Relaxed structures: P-3m1 NiTe2(0001) on Pm-3m Pd3Sn(111)

9 cells of NiTe2(0001) on 4 of Pd3Sn(111), with [1-210] along [10-1]; the film is strained by −2.2% and −2.2% in the plane and +3.5% along its normal. The learned potential PET-MAD placed the film on the substrate, for up to three pairs of terminations. DFT then relaxed up to 6 Å on each side of the interface, with the rest of the substrate held and the rest of the film rigid, and the same atoms of each slab alone.

The interface (27 Ni, 60 Pd, 20 Sn and 54 Te atoms), relaxed in r2SCAN+rVV10:
161
Lattice="11.2941 0 0 -5.647 9.781 0 0 0 40.32" pbc="T T F"
Sn -0.003 3.262 7.389
Sn 5.644 3.262 7.389
Sn -2.827 8.152 7.389
Sn 2.82 8.152 7.389
Pd 1.412 0.815 7.479
Pd 4.245 0.813 7.486
Pd 7.059 0.815 7.479
Pd 9.892 0.813 7.486
Pd 2.825 3.265 7.479
Pd 8.472 3.265 7.479
Pd -1.411 5.705 7.479
Pd 1.421 5.703 7.486
Pd 4.236 5.705 7.479
Pd 7.068 5.703 7.486
Pd 0.001 8.155 7.479
Pd 5.648 8.155 7.479
Pd 1.4 2.45 9.729
Pd 7.047 2.45 9.729
Pd -1.41 2.452 9.733
Pd 4.237 2.452 9.733
Sn -2.82 4.889 9.71
Pd -0.001 4.886 9.734
Sn 2.827 4.889 9.71
Pd 5.646 4.886 9.734
Pd -4.234 7.342 9.733
Pd -1.423 7.34 9.729
Pd 1.413 7.342 9.733
Pd 4.224 7.34 9.729
Sn -5.644 9.78 9.71
Pd -2.824 9.776 9.734
Sn 0.003 9.78 9.71
Pd 2.823 9.776 9.734
Pd 0 1.63 12.015
Sn 2.824 1.63 12.015
Pd 5.647 1.63 12.015
Sn 8.471 1.63 12.015
Pd -1.412 4.075 12.015
Pd 1.412 4.075 12.015
Pd 4.235 4.075 12.015
Pd 7.059 4.075 12.015
Pd -2.824 6.521 12.015
Sn 0 6.521 12.015
Pd 2.824 6.521 12.015
Sn 5.647 6.521 12.015
Pd -4.235 8.966 12.015
Pd -1.412 8.966 12.015
Pd 1.412 8.966 12.015
Pd 4.235 8.966 12.015
Pd 1.43 0.827 14.294
Pd 4.214 0.83 14.293
Pd 7.065 0.819 14.297
Pd 9.868 0.823 14.291
Sn 0.007 3.267 14.327
Pd 2.824 3.265 14.339
Sn 5.642 3.266 14.327
Pd 8.469 3.256 14.294
Pd -1.396 5.718 14.294
Pd 1.407 5.711 14.338
Pd 4.234 5.707 14.339
Pd 7.038 5.721 14.293
Pd -0.002 8.134 14.296
Sn 2.823 8.144 14.331
Pd 5.65 8.133 14.296
Sn -2.824 8.153 14.323
Sn -0.001 0.008 16.442
Sn 5.627 0.007 16.447
Sn -2.833 4.91 16.445
Pd 7.06 2.449 16.639
Pd 9.861 2.449 16.639
Sn 2.813 4.902 16.569
Pd 8.462 0.023 16.651
Pd 1.406 2.422 16.659
Pd 4.218 2.426 16.664
Pd -0.035 4.923 16.665
Pd 5.663 4.925 16.663
Pd -4.222 7.356 16.663
Pd -1.436 7.353 16.653
Pd 1.372 7.356 16.664
Pd 4.26 7.36 16.658
Pd -2.832 9.769 16.66
Te 8.484 1.66 18.963
Te -2.813 8.178 18.964
Te 0.988 1.774 19.21
Te 4.681 1.779 19.212
Te -0.812 4.892 19.209
Te 6.48 4.898 19.209
Te 1.041 8.097 19.203
Te 4.637 8.096 19.203
Te 2.841 4.921 19.563
Ni 2.828 0.599 20.512
Ni 6.614 0.592 20.459
Ni 10.327 0.599 20.458
Ni 8.475 3.817 20.457
Ni -0.919 7.093 20.496
Ni 6.577 7.093 20.508
Ni 0.943 3.83 20.735
Ni 4.729 3.831 20.745
Ni 2.838 7.111 20.734
Te -2.826 6.03 21.821
Te -4.709 9.278 21.817
Te -0.952 9.273 21.822
Te -1.004 2.729 21.867
Te 6.659 2.717 21.865
Te 2.818 9.347 21.867
Te 2.825 2.678 22.037
Te 0.873 6.059 22.02
Te 4.777 6.058 22.035
Te 1.061 1.603 24.699
Te 4.825 1.603 24.699
Te 8.59 1.603 24.699
Te -0.822 4.863 24.699
Te 2.943 4.863 24.699
Te 6.708 4.863 24.699
Te -2.704 8.124 24.699
Te 1.061 8.124 24.699
Te 4.825 8.124 24.699
Ni 2.943 0.517 26.052
Ni 6.708 0.517 26.052
Ni 10.473 0.517 26.052
Ni 1.061 3.777 26.052
Ni 4.825 3.777 26.052
Ni 8.59 3.777 26.052
Ni -0.822 7.037 26.052
Ni 2.943 7.037 26.052
Ni 6.708 7.037 26.052
Te -0.822 2.69 27.404
Te 2.943 2.69 27.404
Te 6.707 2.69 27.404
Te -2.704 5.95 27.404
Te 1.061 5.95 27.404
Te 4.825 5.95 27.404
Te -4.587 9.21 27.404
Te -0.822 9.21 27.404
Te 2.943 9.21 27.404
Te 1.063 1.598 30.202
Te 4.828 1.598 30.202
Te 8.593 1.598 30.202
Te -0.819 4.859 30.202
Te 2.946 4.859 30.202
Te 6.71 4.859 30.202
Te -2.701 8.119 30.202
Te 1.063 8.119 30.202
Te 4.828 8.119 30.202
Ni 2.948 0.512 31.533
Ni 6.713 0.512 31.533
Ni 10.477 0.512 31.533
Ni 1.066 3.772 31.533
Ni 4.831 3.772 31.533
Ni 8.595 3.772 31.533
Ni -0.817 7.033 31.533
Ni 2.948 7.033 31.533
Ni 6.713 7.033 31.533
Te -0.818 2.686 32.914
Te 2.947 2.686 32.914
Te 6.711 2.686 32.914
Te -2.7 5.946 32.914
Te 1.064 5.946 32.914
Te 4.829 5.946 32.914
Te -4.583 9.207 32.914
Te -0.818 9.207 32.914
Te 2.947 9.207 32.914

The strained slab of P-3m1 NiTe2(0001) alone (27 Ni and 54 Te atoms), relaxed in r2SCAN+rVV10:
81
Lattice="11.2941 0 0 -5.647 9.781 0 0 0 26.88" pbc="T T F"
Te 0.944 1.676 6.604
Te 4.709 1.676 6.604
Te 8.473 1.676 6.604
Te -0.938 4.937 6.604
Te 2.826 4.937 6.604
Te 6.591 4.937 6.604
Te -2.821 8.197 6.604
Te 0.944 8.197 6.604
Te 4.709 8.197 6.604
Ni 2.817 0.595 7.969
Ni 6.582 0.595 7.969
Ni 10.346 0.595 7.969
Ni 0.935 3.855 7.969
Ni 4.699 3.855 7.969
Ni 8.464 3.855 7.969
Ni -0.948 7.115 7.969
Ni 2.817 7.115 7.969
Ni 6.582 7.115 7.969
Te -0.96 2.775 9.288
Te 2.805 2.775 9.288
Te 6.57 2.775 9.288
Te -2.842 6.036 9.288
Te 0.923 6.036 9.288
Te 4.687 6.036 9.288
Te -4.724 9.296 9.288
Te -0.96 9.296 9.288
Te 2.805 9.296 9.288
Te 0.961 1.675 12.088
Te 4.725 1.675 12.088
Te 8.49 1.675 12.088
Te -0.922 4.935 12.088
Te 2.843 4.935 12.088
Te 6.608 4.935 12.088
Te -2.804 8.195 12.088
Te 0.961 8.195 12.088
Te 4.725 8.195 12.088
Ni 2.843 0.588 13.44
Ni 6.608 0.588 13.44
Ni 10.372 0.588 13.44
Ni 0.961 3.848 13.44
Ni 4.725 3.848 13.44
Ni 8.49 3.848 13.44
Ni -0.922 7.109 13.44
Ni 2.843 7.109 13.44
Ni 6.608 7.109 13.44
Te -0.922 2.761 14.793
Te 2.843 2.761 14.793
Te 6.607 2.761 14.793
Te -2.804 6.022 14.793
Te 0.96 6.022 14.793
Te 4.725 6.022 14.793
Te -4.687 9.282 14.793
Te -0.922 9.282 14.793
Te 2.843 9.282 14.793
Te 0.963 1.67 17.591
Te 4.728 1.67 17.591
Te 8.493 1.67 17.591
Te -0.919 4.93 17.591
Te 2.846 4.93 17.591
Te 6.61 4.93 17.591
Te -2.801 8.191 17.591
Te 0.963 8.191 17.591
Te 4.728 8.191 17.591
Ni 2.848 0.584 18.922
Ni 6.613 0.584 18.922
Ni 10.377 0.584 18.922
Ni 0.966 3.844 18.922
Ni 4.73 3.844 18.922
Ni 8.495 3.844 18.922
Ni -0.917 7.104 18.922
Ni 2.848 7.104 18.922
Ni 6.613 7.104 18.922
Te -0.918 2.757 20.303
Te 2.846 2.757 20.303
Te 6.611 2.757 20.303
Te -2.801 6.018 20.303
Te 0.964 6.018 20.303
Te 4.729 6.018 20.303
Te -4.683 9.278 20.303
Te -0.918 9.278 20.303
Te 2.846 9.278 20.303
